Relaxed structures: Im-3m Na(110) on Pm-3m Ti3AlC(110)

2 cells of Na(110) on 1 of Ti3AlC(110), with [001] along [001]; the film is strained by −0.5% and −0.5% in the plane and +0.6% along its normal. The learned potential PET-MAD placed the film on the substrate, for up to three pairs of terminations. DFT then relaxed up to 6 Å on each side of the interface, with the rest of the substrate held and the rest of the film rigid, and the same atoms of each slab alone.

The interface (Al4C4Na8Ti12), relaxed in r2SCAN+rVV10:
28
Lattice="4.163 0 0 0 5.8873 0 0 0 34.56" pbc="T T F"
Ti 2.075 1.429 6.668
Ti 2.076 4.454 6.677
Al 4.158 2.942 7.98
C 2.075 0.002 8.092
Ti 4.157 5.885 8.093
Ti 2.082 1.483 9.541
Ti 2.079 4.405 9.541
Al 4.159 0.002 10.996
C 2.077 2.943 11.006
Ti 4.159 2.943 11.005
Ti 2.08 1.459 12.463
Ti 2.08 4.427 12.463
Ti 4.162 5.886 13.902
C 2.081 -0.001 13.964
Al 4.162 2.943 13.961
Ti 2.083 1.443 15.473
Ti 2.082 4.443 15.473
Al 0.002 5.887 16.728
Ti 0.002 2.943 16.892
C 2.084 2.943 16.897
Na 2.102 1.413 18.873
Na 2.076 4.47 18.875
Na 0.366 0.009 21.879
Na 2.602 2.952 22.127
Na 2.56 0.035 25.079
Na 0.479 2.979 25.079
Na 0.479 0.039 28.053
Na 2.56 2.983 28.053

The strained slab of Im-3m Na(110) alone (Na8), relaxed in r2SCAN+rVV10:
8
Lattice="4.163 0 0 0 5.8873 0 0 0 22.4" pbc="T T F"
Na 0.451 2.89 6.729
Na 2.49 5.818 6.786
Na 2.556 2.885 9.673
Na 0.419 5.811 9.694
Na 2.609 0.04 12.697
Na 0.528 2.983 12.697
Na 0.528 0.044 15.671
Na 2.609 2.987 15.671

The interface (Al4C4Na8Ti12), relaxed in r2SCAN+rVV10:
28
Lattice="4.163 0 0 0 5.8873 0 0 0 35.84" pbc="T T F"
Ti 2.078 1.642 7.094
C 2.08 5.856 8.09
Ti 0 5.812 8.234
Al 4.161 2.794 8.392
Ti 2.08 4.271 9.523
Ti 2.082 1.367 9.786
C 2.077 2.937 11.143
Al 4.159 5.826 11.131
Ti 4.158 2.903 11.201
Ti 2.081 1.472 12.611
Ti 2.081 4.416 12.611
Ti 4.162 5.861 14.023
Al 4.162 2.888 14.107
C 2.08 5.875 14.093
Ti 2.08 4.302 15.471
Ti 2.08 1.354 15.688
Al 4.162 5.773 16.887
Ti 4.162 2.889 16.993
C 2.08 2.866 17.154
Ti 2.08 4.545 18.138
Na 2.079 1.651 19.374
Na 4.16 4.569 20.515
Na 4.153 1.713 22.77
Na 2.073 4.682 23.206
Na 2.071 1.747 26.023
Na 4.153 4.691 26.023
Na 4.153 1.751 28.997
Na 2.071 4.694 28.997

The interface (Al4C4Na8Ti12), relaxed in r2SCAN+rVV10:
28
Lattice="4.163 0 0 0 5.8873 0 0 0 35.84" pbc="T T F"
Ti 4.162 2.942 6.981
C 2.083 2.941 7.144
Al 4.162 0.002 7.309
Ti 2.082 1.437 8.487
Ti 2.083 4.449 8.487
C 2.082 0 10.021
Al 4.162 2.943 9.994
Ti 0 5.883 10.097
Ti 2.086 1.47 11.489
Ti 2.084 4.412 11.484
Ti 0.003 2.943 12.942
Al 0.002 -0.001 12.964
C 2.084 2.944 12.957
Ti 2.085 1.478 14.442
Ti 2.084 4.412 14.439
Ti 0.001 0 15.793
C 2.083 0 15.931
Al 0.004 2.944 15.95
Ti 2.085 1.478 17.287
Ti 2.084 4.409 17.286
Na 0.069 2.94 19.557
Na 2.324 5.884 20.299
Na 2.232 2.945 22.825
Na 0.185 0.002 23.232
Na 0.176 2.917 26.082
Na 2.258 5.86 26.082
Na 2.258 2.921 29.056
Na 0.176 5.864 29.056
